Relaxed point defects in SO8La4Se2Cu2 (Ccce)

Each is one defect in a periodic cell, named by the atoms that it adds and removes. Nearby atoms may have rearranged, and its site needn't be the most stable one. Unless it was free, the lattice is the bulk crystal's, which may come from another functional.

La in place of one S atom (Cu16La33O64S7Se16, charge -3), relaxed in r2SCAN:
136
Lattice="0 11.6202 0 0 0 11.6203 16.1007 2.9051 5.8102" pbc="T T T"
O 0.899 6.641 0.811
O 1.566 1.099 1.098
O 3.792 10.172 1.407
O 4.103 1.502 1.503
O 3.755 4.386 1.457
O 3.741 7.237 1.47
O 0.759 9.635 1.975
O 0.915 3.754 2.093
La 2.579 11.705 2.836
S 0.027 2.856 2.858
La 5.031 2.94 2.937
La 2.473 5.806 2.864
Se 6.605 5.806 2.894
La 4.903 8.698 2.879
Se 6.622 11.537 2.889
O 0.952 7.969 3.628
O 0.919 2.094 3.755
O 3.68 4.335 4.334
Cu 8.048 7.261 4.302
O 3.74 10.112 4.344
Cu 8.04 13.001 4.298
O 3.764 1.457 4.387
Cu 8.049 4.441 4.409
O 3.666 7.22 4.362
Cu 8.035 10.174 4.388
O 0.883 4.975 4.972
O 0.9 10.797 4.966
La 13.513 5.761 5.718
La 2.482 2.864 5.807
Se 6.632 2.894 5.785
La 11.031 2.917 5.823
La 4.867 5.788 5.789
La 2.471 8.724 5.779
Se 6.57 8.658 5.763
La 11.152 8.719 5.817
La 4.938 11.597 5.786
Se 9.447 11.605 5.815
Se 9.452 5.882 5.851
La 13.493 11.677 5.92
O 0.902 0.81 6.636
O 0.877 6.642 6.64
O 15.179 7.889 6.635
O 14.506 13.422 6.92
O 3.758 1.471 7.237
Cu 8.056 4.337 7.231
O 12.29 4.342 7.247
O 3.676 4.359 7.221
O 3.669 7.245 7.244
Cu 8.057 10.046 7.169
O 3.754 10.131 7.194
Cu 8.056 1.523 7.315
Cu 8.025 7.294 7.296
O 12.338 7.274 7.307
O 12.32 10.125 7.295
O 11.974 13.01 7.342
O 15.315 4.877 7.787
O 0.915 9.512 7.85
O 15.16 10.757 7.904
O 0.96 3.622 7.967
La 5.017 8.64 8.637
Se 6.675 11.592 8.647
La 13.503 2.807 8.67
La 4.917 2.882 8.7
La 2.473 5.776 8.718
Se 6.574 5.778 8.667
La 11.173 5.816 8.722
Se 9.47 8.711 8.75
La 13.604 8.708 8.7
La 2.578 11.506 8.749
S 16.051 11.654 8.668
Se 9.457 2.972 8.773
S 0.024 8.753 8.751
La 11.049 11.574 8.781
O 15.129 6.538 9.446
O 0.913 7.85 9.508
O 0.768 1.97 9.634
O 15.161 12.41 9.572
O 3.74 4.343 10.108
O 3.745 7.196 10.127
Cu 8.042 7.182 10.103
O 4.101 10.081 10.078
Cu 8.062 13.038 10.144
O 3.803 1.41 10.168
O 12.337 4.4 10.183
Cu 8.037 4.451 10.201
O 12.414 7.291 10.199
Cu 8.035 10.175 10.212
O 12.395 10.177 10.174
O 12.318 13.057 10.224
O 1.575 10.507 10.504
O 15.18 3.729 10.791
O 0.902 4.969 10.801
O 15.196 9.544 10.785
La 2.573 8.75 11.504
Se 6.632 2.927 11.566
La 11.143 2.912 11.629
La 4.926 5.789 11.597
La 13.611 5.789 11.613
Se 9.506 5.858 11.628
Se 6.63 8.636 11.599
La 11.211 8.72 11.631
S 16.09 8.711 11.616
La 5.049 11.601 11.597
La 13.599 11.65 11.64
S 16.091 14.519 11.612
La 2.581 2.832 11.7
Se 9.453 11.618 11.664
O 15.18 13.693 12.436
O 15.203 7.875 12.451
Cu 8.04 4.386 13.004
O 12.326 4.382 13.033
Cu 8.061 10.065 13.039
Cu 7.987 1.493 13.112
Cu 8.038 7.289 13.106
O 12.411 7.265 13.081
O 12.404 10.152 13.057
O 12.323 13.041 13.077
O 15.166 4.994 13.664
O 15.121 10.885 13.786
Se 9.414 2.925 14.512
La 11.068 5.874 14.484
Se 9.507 8.727 14.539
La 11.162 11.627 14.541
La 13.502 3.007 14.583
S 16.059 5.758 14.559
La 13.607 8.734 14.554
O 15.172 6.663 15.316
O 15.318 12.543 15.447
O 11.981 4.429 15.92
O 12.336 10.169 15.948
O 12.34 7.315 15.967
O 12.277 13.102 16.008
O 14.515 4.015 16.326
O 15.181 9.532 16.596
S 16.09 8.71 17.425
La 16.092 14.514 17.426

Cu in place of one La atom (Cu17La31O64S8Se16, charge -2), relaxed in r2SCAN:
136
Lattice="0 11.6202 0 0 0 11.6203 16.1007 2.9051 5.8102" pbc="T T T"
O 0.973 0.69 0.626
O 0.682 6.643 1.153
O 3.649 4.368 1.422
O 3.789 10.215 1.446
O 3.653 1.469 1.455
O 3.706 7.237 1.483
O 1.042 9.434 1.647
O 0.971 3.538 2.207
S 0.113 9.232 2.784
La 4.918 2.896 2.86
La 2.441 5.782 2.922
Se 6.593 5.801 2.884
La 4.907 8.698 2.925
La 2.442 11.595 2.873
Se 6.591 11.611 2.894
O 0.697 1.75 3.73
O 0.871 8.508 3.799
O 3.714 1.408 4.328
O 3.786 4.352 4.297
Cu 8.063 7.234 4.337
O 3.667 10.16 4.315
Cu 8.057 13.046 4.336
Cu 8.031 4.38 4.383
O 3.664 7.223 4.356
Cu 8.038 10.196 4.38
O 1.044 4.559 5.09
S 0.116 5.696 5.291
O 0.877 10.727 5.591
La 2.608 2.898 5.794
Se 6.577 2.895 5.796
La 11.195 2.902 5.804
La 4.912 5.829 5.804
Se 9.482 5.821 5.825
La 13.594 5.815 5.817
La 2.405 8.713 5.8
Se 6.575 8.704 5.793
La 11.197 8.726 5.835
La 4.918 11.588 5.793
Se 9.484 11.632 5.827
La 13.645 11.623 5.814
O 0.872 6.712 6.016
S 16.045 8.704 6.006
S 0.111 0.119 6.313
O 15.118 13.721 6.4
O 1.039 1.253 6.533
O 15.194 7.73 6.723
Cu 8.058 4.33 7.24
O 12.374 4.328 7.242
Cu 8.06 10.142 7.243
O 12.454 10.143 7.244
O 3.666 10.198 7.243
O 3.785 1.448 7.3
Cu 8.031 1.478 7.279
O 3.705 4.392 7.271
O 12.374 7.24 7.302
O 3.666 7.262 7.283
Cu 8.038 7.288 7.283
O 12.376 13.06 7.258
O 15.201 4.893 7.728
O 0.877 8.93 7.815
O 0.677 4.067 7.884
O 14.983 11.444 8.191
La 4.919 2.908 8.734
Se 9.479 2.918 8.727
La 13.607 2.854 8.72
S 16.053 5.61 8.7
La 2.437 5.835 8.725
Se 6.591 5.797 8.699
La 11.197 5.801 8.73
La 4.909 8.719 8.67
Se 9.477 8.721 8.725
La 2.442 11.636 8.679
Se 6.59 11.608 8.7
La 11.232 11.604 8.738
S 0.112 8.206 8.826
La 13.605 8.718 8.775
O 15.891 13.497 9.066
O 0.971 2.276 9.401
O 15.121 6.405 9.519
O 15.894 9.073 9.741
O 1.038 7.992 9.963
O 3.646 4.333 10.139
O 12.45 4.383 10.145
O 12.343 10.111 10.135
O 3.71 10.183 10.117
Cu 8.062 13.048 10.139
O 12.346 13.115 10.118
O 3.651 1.433 10.176
Cu 8.038 4.382 10.188
O 3.786 7.209 10.153
Cu 8.056 7.236 10.156
O 12.375 7.255 10.189
Cu 8.032 10.188 10.187
O 0.684 10.796 10.452
O 0.969 5.12 10.987
O 14.99 3.434 11.419
La 2.419 2.902 11.609
Se 6.578 2.898 11.604
La 11.229 2.897 11.613
La 4.912 5.771 11.616
Se 9.488 5.818 11.633
La 13.647 5.815 11.619
La 2.613 8.711 11.61
Se 6.574 8.7 11.603
La 11.226 8.734 11.642
La 4.92 11.647 11.6
Se 9.46 11.633 11.641
Cu 12.535 11.625 11.631
O 14.984 8.2 11.792
Cu 8.064 4.334 13.048
Cu 8.036 1.483 13.099
O 12.38 4.377 13.062
O 12.451 7.245 13.105
Cu 8.035 7.29 13.092
Cu 8.05 10.126 13.062
O 12.344 10.132 13.134
O 12.345 13.138 13.121
O 15.873 14.161 13.474
O 15.115 5.211 13.721
O 15.882 9.756 14.157
Se 9.477 2.922 14.545
La 13.606 2.912 14.477
La 11.196 5.829 14.525
S 16.045 6.011 14.537
Se 9.48 8.723 14.549
La 13.604 8.774 14.532
La 11.227 11.643 14.512
O 14.985 11.808 15.044
O 15.193 6.722 15.514
O 12.371 4.388 15.953
O 12.373 7.299 16.011
O 12.373 10.189 15.994
O 12.45 13.104 16.006
O 15.197 3.899 16.517
O 15.113 9.519 16.828
S 16.048 2.92 17.225

Cu in place of one La atom (Cu17La31O64S8Se16, charge -1, atomic moments summing to 1 μB), loosely relaxed in r2SCAN:
136
Lattice="0 11.6202 0 0 0 11.6203 16.1007 2.9051 5.8102" pbc="T T T"
O 0.943 0.706 0.621
O 0.685 6.65 1.152
O 3.651 4.369 1.429
O 3.795 10.213 1.445
O 3.654 1.468 1.46
O 3.708 7.24 1.486
O 1.042 9.444 1.654
O 0.944 3.53 2.195
S 0.109 9.223 2.783
La 4.915 2.894 2.868
La 2.438 5.787 2.925
Se 6.614 5.801 2.887
La 4.907 8.702 2.923
La 2.441 11.591 2.875
Se 6.603 11.615 2.898
O 0.693 1.756 3.74
O 0.862 8.498 3.799
O 3.712 1.411 4.33
O 3.791 4.356 4.302
Cu 8.066 7.237 4.336
O 3.671 10.158 4.319
Cu 8.062 13.052 4.335
Cu 8.034 4.379 4.381
O 3.672 7.226 4.359
Cu 8.041 10.195 4.376
O 1.045 4.57 5.078
S 0.109 5.695 5.305
O 0.863 10.72 5.587
La 2.61 2.903 5.801
Se 6.601 2.894 5.797
La 11.199 2.913 5.803
La 4.915 5.829 5.81
Se 9.503 5.821 5.82
La 13.613 5.812 5.812
La 2.405 8.714 5.804
Se 6.596 8.706 5.794
La 11.204 8.716 5.823
La 4.913 11.594 5.793
Se 9.5 11.628 5.824
La 13.649 11.623 5.81
O 0.863 6.711 6.03
S 16.036 8.712 6.016
S 0.108 0.117 6.311
O 15.107 13.715 6.403
O 1.043 1.243 6.536
O 15.17 7.757 6.744
Cu 8.062 4.333 7.241
O 12.384 4.323 7.243
Cu 8.066 10.142 7.244
O 3.674 10.198 7.247
O 3.789 1.45 7.302
Cu 8.036 1.48 7.281
O 3.712 4.397 7.273
O 12.386 7.244 7.302
O 3.674 7.266 7.284
Cu 8.042 7.286 7.277
O 12.438 10.15 7.266
O 12.368 13.055 7.28
O 15.174 4.876 7.754
O 0.865 8.936 7.813
O 0.689 4.059 7.875
O 14.983 11.431 8.177
La 13.61 2.843 8.726
La 4.91 2.913 8.735
Se 9.511 2.916 8.728
S 16.04 5.606 8.708
La 2.439 5.839 8.728
Se 6.619 5.801 8.7
La 11.203 5.804 8.715
La 4.905 8.719 8.684
Se 9.511 8.717 8.72
La 2.442 11.636 8.684
Se 6.61 11.605 8.699
La 11.186 11.61 8.705
S 0.108 8.212 8.829
La 13.612 8.731 8.778
O 15.867 13.481 9.074
O 0.946 2.283 9.416
O 15.11 6.409 9.526
O 15.862 9.083 9.765
O 1.042 7.986 9.957
Cu 8.05 1.461 10.117
O 3.649 4.339 10.146
O 12.44 4.359 10.147
O 3.715 10.184 10.122
O 3.653 1.438 10.176
Cu 8.043 4.371 10.176
O 3.79 7.21 10.161
Cu 8.06 7.249 10.16
O 12.371 7.287 10.191
Cu 8.045 10.142 10.159
O 12.372 10.211 10.23
O 12.378 13.012 10.214
O 0.689 10.785 10.464
O 0.944 5.106 10.999
O 14.987 3.444 11.419
La 2.417 2.901 11.612
Se 6.591 2.902 11.608
La 11.188 2.919 11.606
La 4.911 5.778 11.622
Se 9.501 5.816 11.631
La 13.648 5.814 11.621
La 2.612 8.715 11.612
Se 6.59 8.701 11.608
La 11.182 8.706 11.64
La 4.912 11.647 11.601
Se 9.441 11.628 11.629
Cu 12.555 11.618 11.62
O 14.987 8.179 11.816
O 12.374 10.229 13.032
O 12.377 13.029 13.011
Cu 8.038 1.482 13.1
Cu 8.067 4.335 13.052
O 12.37 4.343 13.056
Cu 8.036 7.291 13.093
O 12.438 7.27 13.097
Cu 8.042 10.116 13.082
O 15.862 14.16 13.471
O 15.109 5.214 13.711
O 15.861 9.767 14.157
Se 9.504 2.915 14.534
La 13.613 2.894 14.461
La 11.201 5.829 14.532
S 16.039 6.017 14.527
Se 9.507 8.726 14.54
La 13.61 8.783 14.52
La 11.187 11.639 14.539
O 14.986 11.819 15.059
O 15.174 6.745 15.484
O 12.384 4.381 15.94
O 12.388 7.304 16.003
O 12.369 10.193 15.962
O 12.436 13.1 15.978
O 15.174 3.868 16.492
O 15.107 9.528 16.831
S 16.038 2.911 17.221

Cu in place of one O atom (Cu17La32O63S8Se16, charge +1), loosely relaxed in r2SCAN:
136
Lattice="0 11.6202 0 0 0 11.6203 16.1007 2.9051 5.8102" pbc="T T T"
O 0.912 6.629 0.827
Cu 1.463 0.89 0.886
O 3.749 4.445 1.42
O 3.182 1.465 1.461
O 3.709 7.329 1.503
O 3.665 10.207 1.534
O 0.851 9.625 2.114
O 1.029 3.826 2.154
S 0.156 2.882 2.879
La 4.837 2.93 2.931
Se 6.597 5.812 2.917
La 2.493 5.867 2.933
La 4.968 8.71 2.938
Se 6.517 11.676 2.901
La 2.516 11.488 3.214
O 0.929 7.925 3.722
O 1.031 2.155 3.819
Cu 8.046 1.459 4.334
O 3.701 4.342 4.341
Cu 8.056 4.332 4.33
Cu 8.028 10.194 4.295
O 3.749 1.419 4.444
O 3.717 7.249 4.417
Cu 8.058 7.243 4.371
O 3.783 10.116 4.465
O 0.831 4.907 4.912
O 0.91 10.693 5.085
Se 6.598 2.931 5.816
La 11.176 2.888 5.796
La 4.964 5.84 5.833
Se 9.505 5.785 5.803
La 13.615 5.787 5.759
Se 6.637 8.743 5.842
La 11.164 8.682 5.79
S -0.001 11.602 5.83
Se 9.458 11.61 5.792
La 13.565 11.588 5.782
La 2.494 2.933 5.865
La 2.496 8.695 5.888
La 4.997 11.643 5.926
O 15.058 13.555 6.501
O 0.914 0.831 6.624
O 0.96 6.565 6.565
O 15.259 7.822 6.589
O 12.473 4.317 7.227
O 3.716 4.421 7.244
Cu 8.058 7.231 7.24
O 12.385 10.106 7.227
O 3.708 1.501 7.33
Cu 8.047 4.385 7.284
O 12.422 7.212 7.257
O 3.734 7.32 7.322
O 3.695 10.222 7.316
Cu 8.063 10.222 7.339
O 12.355 13.029 7.282
Cu 8.042 13.067 7.256
O 15.66 4.822 7.72
O 0.926 3.724 7.928
O 0.872 9.522 7.87
O 15.2 10.804 7.895
La 13.616 2.848 8.694
La 4.965 2.94 8.706
Se 9.476 2.896 8.714
Se 6.618 5.839 8.749
La 11.212 5.783 8.694
La 2.491 5.884 8.695
Se 9.504 8.693 8.706
La 13.624 8.695 8.681
La 11.171 11.591 8.705
S 16.082 11.64 8.731
La 2.455 11.663 8.742
La 4.931 8.772 8.776
Se 6.591 11.662 8.777
O 15.123 6.453 9.359
O 0.872 7.869 9.525
O 0.853 2.115 9.626
O 15.165 12.429 9.582
O 12.426 4.349 10.12
O 3.778 4.462 10.116
Cu 8.057 10.141 10.141
O 12.407 10.162 10.125
O 3.665 1.535 10.209
Cu 8.03 4.298 10.191
O 3.689 7.314 10.219
Cu 8.058 7.316 10.21
O 12.431 7.26 10.168
O 3.663 10.217 10.215
O 12.398 13.075 10.168
Cu 8.049 1.516 10.252
O 15.263 3.681 10.721
O 0.905 5.086 10.693
O 0.827 10.678 10.681
O 15.196 9.526 10.772
La 2.511 3.221 11.489
La 11.176 2.882 11.593
Se 9.477 5.786 11.6
La 13.626 5.777 11.602
La 4.991 5.929 11.64
La 11.186 8.688 11.597
S 16.093 8.675 11.581
Se 9.483 11.611 11.603
La 13.604 11.59 11.609
Se 6.515 2.905 11.67
La 2.458 8.742 11.662
Se 6.593 8.773 11.652
La 4.795 11.66 11.666
O 15.193 7.87 12.433
O 15.15 13.752 12.475
O 12.395 4.322 13.015
Cu 8.052 7.239 13.039
O 12.387 10.118 13.028
Cu 8.036 1.45 13.063
Cu 8.051 4.333 13.061
O 12.403 7.216 13.073
Cu 8.042 10.267 13.123
O 12.37 13.016 13.064
O 15.218 10.718 13.627
O 15.202 4.988 13.712
Se 9.49 2.891 14.503
La 13.572 2.873 14.498
La 11.165 5.791 14.495
S 16.082 5.826 14.548
Se 9.456 8.707 14.502
La 13.599 8.702 14.504
La 11.149 11.592 14.498
S 16.066 11.578 14.485
O 15.161 6.673 15.338
O 15.097 12.367 15.273
O 12.361 4.375 15.935
O 12.358 10.154 15.927
O 12.391 7.259 15.982
O 12.345 13.072 15.979
O 15.061 3.597 16.464
O 15.147 9.571 16.654
S 15.989 14.419 17.327
S 16.097 8.738 17.412

Cu in place of one O atom (Cu17La32O63S8Se16, charge +3), loosely relaxed in r2SCAN:
136
Lattice="0 11.6202 0 0 0 11.6203 16.1007 2.9051 5.8102" pbc="T T T"
S 0.064 0.024 0.068
O 0.924 6.61 0.828
O 1.029 0.826 0.896
O 3.7 3.98 1.363
O 3.665 10.292 1.427
O 3.671 7.214 1.472
O 0.892 3.753 2.114
O 0.931 9.49 2.113
La 2.459 5.771 2.934
Se 6.514 5.82 2.932
La 4.883 8.683 2.928
Se 6.45 11.615 2.881
La 2.358 11.499 3.022
La 5.099 2.981 3.12
O 0.917 2.066 3.729
O 0.907 7.793 3.71
O 3.685 1.425 4.261
O 3.708 4.327 4.341
O 3.624 10.112 4.339
Cu 8.052 12.964 4.324
Cu 8.035 4.399 4.388
O 3.649 7.214 4.377
Cu 8.041 7.267 4.388
Cu 7.988 10.203 4.358
O 0.904 4.974 4.996
O 0.894 10.771 4.982
La 2.447 2.895 5.806
Se 6.6 2.881 5.841
La 11.175 2.905 5.828
La 4.92 5.843 5.825
Se 9.458 5.821 5.829
La 13.592 5.803 5.826
La 2.412 8.682 5.833
Se 6.537 8.725 5.791
La 11.189 8.72 5.82
La 4.886 11.586 5.814
Se 9.451 11.609 5.821
La 13.607 11.636 5.827
O 0.931 0.79 6.64
O 15.218 7.86 6.56
O 0.887 6.623 6.652
O 15.26 13.744 6.71
O 3.682 4.373 7.233
Cu 8.053 10.12 7.237
O 3.657 10.191 7.235
O 3.67 1.478 7.334
O 12.393 4.335 7.258
Cu 8.05 4.375 7.279
O 12.396 7.243 7.296
O 3.663 7.283 7.284
Cu 8.029 7.3 7.263
O 12.393 10.147 7.252
Cu 8.047 13.027 7.305
O 12.402 13.055 7.3
O 0.903 3.718 7.85
O 15.217 4.977 7.874
O 0.924 9.582 7.937
O 15.197 10.767 7.863
La 4.915 2.941 8.644
Se 9.478 2.899 8.707
La 13.596 2.901 8.739
La 2.441 5.829 8.688
Se 6.521 5.82 8.695
La 11.183 5.813 8.727
S 16.088 5.797 8.735
La 4.923 8.683 8.678
Se 9.466 8.714 8.719
La 13.601 8.714 8.726
La 2.468 11.582 8.741
Se 6.512 11.579 8.688
La 11.196 11.615 8.731
S 16.098 11.555 8.722
S 0.004 8.75 8.753
O 0.937 1.991 9.406
O 15.179 6.601 9.566
O 0.919 7.915 9.569
O 15.209 12.371 9.567
Cu 8.128 4.527 10.014
Cu 8.144 12.873 9.995
Cu 8.063 7.226 10.123
O 3.712 10.113 10.134
Cu 8.049 10.149 10.148
O 3.629 4.283 10.165
O 12.381 4.373 10.159
O 3.681 7.217 10.198
O 12.389 7.286 10.197
O 12.397 10.182 10.155
O 12.395 13.09 10.21
O 3.656 1.473 10.599
O 0.864 5.11 10.669
O 15.202 3.728 10.808
O 15.179 9.526 10.807
O 0.95 10.81 10.847
La 2.016 3.035 11.486
La 5.082 11.377 11.526
Se 6.97 2.874 11.634
La 11.17 2.897 11.637
La 4.905 5.844 11.589
Se 9.481 5.831 11.638
La 13.587 5.803 11.627
La 2.452 8.704 11.622
Se 6.598 8.657 11.631
La 11.178 8.713 11.637
S 16.08 8.699 11.631
Se 9.478 11.568 11.635
La 13.609 11.615 11.635
S 16.092 14.513 11.634
Cu 4.718 2.771 11.705
O 15.18 7.872 12.456
O 15.196 13.681 12.453
O 12.379 4.326 13.068
Cu 8.059 7.236 13.142
O 12.393 7.241 13.115
O 12.406 10.137 13.071
Cu 8.045 10.156 13.126
O 12.393 13.05 13.116
Cu 8.129 4.504 13.235
Cu 8.153 12.87 13.269
O 15.178 4.974 13.624
O 15.208 10.835 13.728
La 13.602 2.9 14.534
La 11.192 5.811 14.543
S 16.096 5.768 14.452
La 13.608 8.719 14.534
La 11.192 11.615 14.547
Se 9.464 2.9 14.586
Se 9.445 8.723 14.559
O 15.241 6.545 15.365
O 15.211 12.482 15.398
O 12.41 4.374 15.972
O 12.406 7.288 16.007
O 12.397 10.193 15.969
O 12.399 13.101 16.017
O 15.161 9.639 16.649
O 15.298 3.811 16.699
S 16.073 8.774 17.406

Cu in place of one O atom (Cu17La32O63S8Se16, charge -1), loosely relaxed in r2SCAN:
136
Lattice="0 11.6202 0 0 0 11.6203 16.1007 2.9051 5.8102" pbc="T T T"
S 0.05 5.786 0.02
O 0.947 6.66 0.809
Cu 0.1 1.449 1.454
O 3.835 4.487 1.472
O 3.73 7.4 1.526
O 3.698 10.269 1.501
O 3.678 1.554 1.556
O 0.871 9.663 2.115
O 1.306 3.988 2.288
S 0.471 2.914 2.919
Se 6.605 5.892 2.944
Se 6.587 11.658 2.936
La 4.955 2.988 2.986
La 2.57 5.939 2.983
La 4.96 8.807 2.959
La 2.559 11.69 3.05
O 0.938 7.98 3.746
O 1.312 2.29 3.994
Cu 8.034 4.296 4.267
Cu 8.033 10.085 4.27
Cu 8.032 1.483 4.391
O 3.784 4.429 4.428
Cu 8.047 7.376 4.397
O 3.746 10.205 4.415
O 3.842 1.474 4.487
O 3.767 7.338 4.465
O 0.926 4.986 4.987
O 0.967 10.782 5.002
La 11.007 2.778 5.687
Se 9.42 5.807 5.727
La 11.166 8.64 5.741
La 13.574 11.551 5.747
S 0.053 0.024 5.788
S 15.928 2.883 5.787
La 13.467 5.647 5.762
S 0.019 5.807 5.808
Se 9.446 11.523 5.751
Se 6.64 2.948 5.875
La 2.578 2.985 5.943
La 4.983 5.894 5.894
La 2.486 8.776 5.869
Se 6.594 8.786 5.876
La 4.967 11.669 5.92
O 15.054 13.47 6.433
O 0.913 6.642 6.645
O 0.954 0.813 6.66
O 15.341 7.801 6.683
O 11.901 4.227 7.136
Cu 8.048 7.237 7.221
O 12.343 7.192 7.221
O 12.416 10.045 7.188
O 12.265 12.939 7.186
Cu 8.04 12.951 7.216
Cu 8.068 4.437 7.342
O 3.778 4.463 7.338
O 3.702 7.35 7.346
O 3.683 10.252 7.314
O 3.742 1.529 7.402
Cu 8.046 10.201 7.376
O 14.38 4.621 7.526
O 0.905 9.545 7.885
O 15.227 10.826 7.905
O 0.939 3.744 7.979
La 13.468 2.857 8.554
La 13.671 8.607 8.621
Se 9.414 2.814 8.712
La 11.125 5.747 8.656
S 0.003 8.721 8.721
Se 9.509 8.667 8.689
La 11.172 11.505 8.668
S 16.096 11.686 8.733
La 4.973 2.965 8.809
La 2.493 5.869 8.772
Se 6.61 5.887 8.778
La 4.896 8.789 8.787
Se 6.581 11.648 8.794
La 2.457 11.689 8.792
O 15.36 6.426 9.338
O 0.906 7.885 9.544
O 15.167 12.48 9.565
O 0.874 2.112 9.659
Cu 8.03 4.304 10.127
O 12.343 4.312 10.102
O 12.493 7.208 10.117
Cu 8.04 10.099 10.109
O 12.45 10.102 10.079
O 3.75 4.413 10.204
O 3.683 7.317 10.249
Cu 8.062 7.347 10.239
O 3.677 10.213 10.213
O 12.318 12.981 10.152
O 3.703 1.504 10.262
Cu 8.044 1.482 10.287
O 15.345 3.783 10.708
O 0.967 5.001 10.78
O 15.219 9.529 10.778
O 1.009 10.941 10.938
La 11.164 2.833 11.548
La 13.672 5.712 11.514
La 11.256 8.639 11.542
La 13.624 11.583 11.548
Se 9.488 5.777 11.567
Se 9.502 11.533 11.572
Se 6.587 2.949 11.686
La 2.56 3.046 11.686
La 4.963 5.923 11.668
La 2.454 8.793 11.689
Se 6.582 8.782 11.659
La 4.899 11.694 11.689
O 15.218 7.87 12.435
O 15.184 13.749 12.379
O 12.415 4.282 12.955
Cu 8.043 7.232 12.991
O 12.444 7.17 13.006
O 12.428 10.077 12.982
Cu 8.033 12.975 12.985
O 12.383 12.977 13.021
Cu 8.041 4.461 13.112
Cu 8.056 10.225 13.125
O 15.229 4.997 13.729
O 15.177 10.812 13.717
Se 9.443 2.846 14.426
La 11.167 5.76 14.412
Se 9.495 8.674 14.441
La 11.177 11.533 14.44
La 13.578 2.84 14.457
La 13.619 8.639 14.486
S 16.098 5.826 14.589
O 15.167 6.656 15.384
O 15.245 12.472 15.377
O 12.265 4.279 15.844
O 12.315 7.243 15.886
O 12.382 10.113 15.882
O 12.347 12.996 15.902
O 15.054 3.532 16.376
O 15.182 9.471 16.647

Cu in place of one O atom (Cu17La32O63S8Se16, charge -3), relaxed in r2SCAN:
136
Lattice="0 11.6202 0 0 0 11.6203 16.1007 2.9051 5.8102" pbc="T T T"
O 0.956 6.751 0.746
O 3.808 4.486 1.472
O 3.713 7.414 1.522
O 3.661 10.277 1.508
O 3.592 1.553 1.553
O 0.872 9.529 2.085
O 1.343 4.009 2.362
S 0.445 2.901 2.918
Se 6.59 5.9 2.931
S 0.011 8.703 2.947
Se 6.585 11.664 2.927
La 4.893 2.972 2.967
La 2.564 5.933 2.989
La 4.919 8.836 2.958
La 2.395 11.721 3.021
O 0.964 7.938 3.795
O 1.339 2.339 4.026
Cu 8.017 4.287 4.208
Cu 8.04 10.068 4.246
Cu 8.032 1.486 4.389
O 3.801 4.436 4.434
Cu 8.041 7.378 4.397
O 3.7 10.212 4.411
O 3.823 1.471 4.483
O 3.783 7.337 4.468
O 0.953 5.021 5.028
O 0.954 10.777 5.04
La 11.037 2.768 5.669
La 13.648 5.637 5.741
Se 9.413 5.788 5.707
La 11.203 8.615 5.74
Se 9.447 11.506 5.737
La 13.599 11.563 5.74
S 0.025 5.828 5.833
Se 6.643 2.948 5.866
La 2.575 2.987 5.932
S 15.895 2.982 5.904
La 4.991 5.892 5.892
La 2.504 8.773 5.866
Se 6.593 8.797 5.87
S 0.05 11.619 5.855
La 4.932 11.671 5.902
O 15.017 13.428 6.393
O 0.898 6.679 6.677
O 15.356 7.91 6.71
O 0.956 0.747 6.755
O 11.904 4.169 7.076
Cu 8.04 7.207 7.205
O 12.38 7.205 7.183
O 12.437 10.04 7.181
Cu 8.027 12.923 7.199
O 12.293 12.92 7.178
Cu 8.067 4.436 7.346
Cu 16.046 4.429 7.315
O 3.789 4.466 7.337
O 3.721 7.349 7.349
O 3.688 10.248 7.322
O 3.729 1.524 7.409
Cu 8.042 10.204 7.386
O 14.173 4.816 7.716
O 0.972 3.776 7.943
O 0.941 9.519 7.87
O 15.225 10.716 7.986
La 13.644 2.838 8.538
La 11.245 5.684 8.587
La 13.697 8.578 8.618
La 11.214 11.516 8.644
Se 9.416 2.797 8.697
S 0.006 2.936 8.7
Se 9.508 8.645 8.667
S 0.031 8.724 8.725
La 4.928 2.961 8.837
La 2.503 5.869 8.773
Se 6.603 5.882 8.789
La 4.9 8.794 8.795
La 2.439 11.692 8.823
Se 6.572 11.65 8.803
O 15.376 6.477 9.395
O 0.85 2.059 9.528
O 0.932 7.873 9.535
O 15.205 12.437 9.575
Cu 8.032 4.287 10.105
O 12.381 4.28 10.107
O 12.49 7.2 10.101
Cu 8.04 10.084 10.097
O 12.45 10.086 10.076
O 12.364 12.972 10.14
O 3.704 4.414 10.204
O 3.684 7.325 10.246
Cu 8.063 7.346 10.241
O 3.673 10.217 10.216
O 3.667 1.509 10.275
Cu 8.037 1.492 10.286
O 15.349 3.797 10.822
O 0.951 5.038 10.775
O 15.218 9.535 10.797
O 1.06 11.097 11.096
La 11.203 2.837 11.519
La 13.695 5.715 11.48
Se 9.498 5.76 11.542
La 11.254 8.618 11.522
Se 9.509 11.523 11.549
La 13.625 11.571 11.541
S 0.049 5.85 11.622
Se 6.578 2.948 11.694
La 2.394 3.02 11.719
La 4.922 5.904 11.675
La 2.431 8.827 11.689
Se 6.582 8.786 11.664
La 4.839 11.714 11.717
O 15.179 13.695 12.415
O 15.224 7.888 12.454
O 12.435 4.277 12.943
Cu 8.05 12.951 12.949
Cu 8.049 7.21 12.968
O 12.444 7.171 12.988
O 12.422 10.065 12.97
O 12.385 12.964 13.009
Cu 8.039 4.475 13.111
Cu 8.061 10.237 13.132
O 15.215 5.08 13.614
O 15.162 10.837 13.75
Se 9.441 2.829 14.406
La 11.209 5.738 14.417
Se 9.496 8.658 14.427
La 11.188 11.526 14.429
La 13.599 2.836 14.468
La 13.622 8.633 14.475
O 15.205 6.667 15.337
O 15.333 12.507 15.398
O 12.291 4.276 15.82
O 12.357 7.235 15.873
O 12.383 10.104 15.867
O 12.363 12.975 15.878
O 14.985 3.469 16.376
O 15.172 9.502 16.608
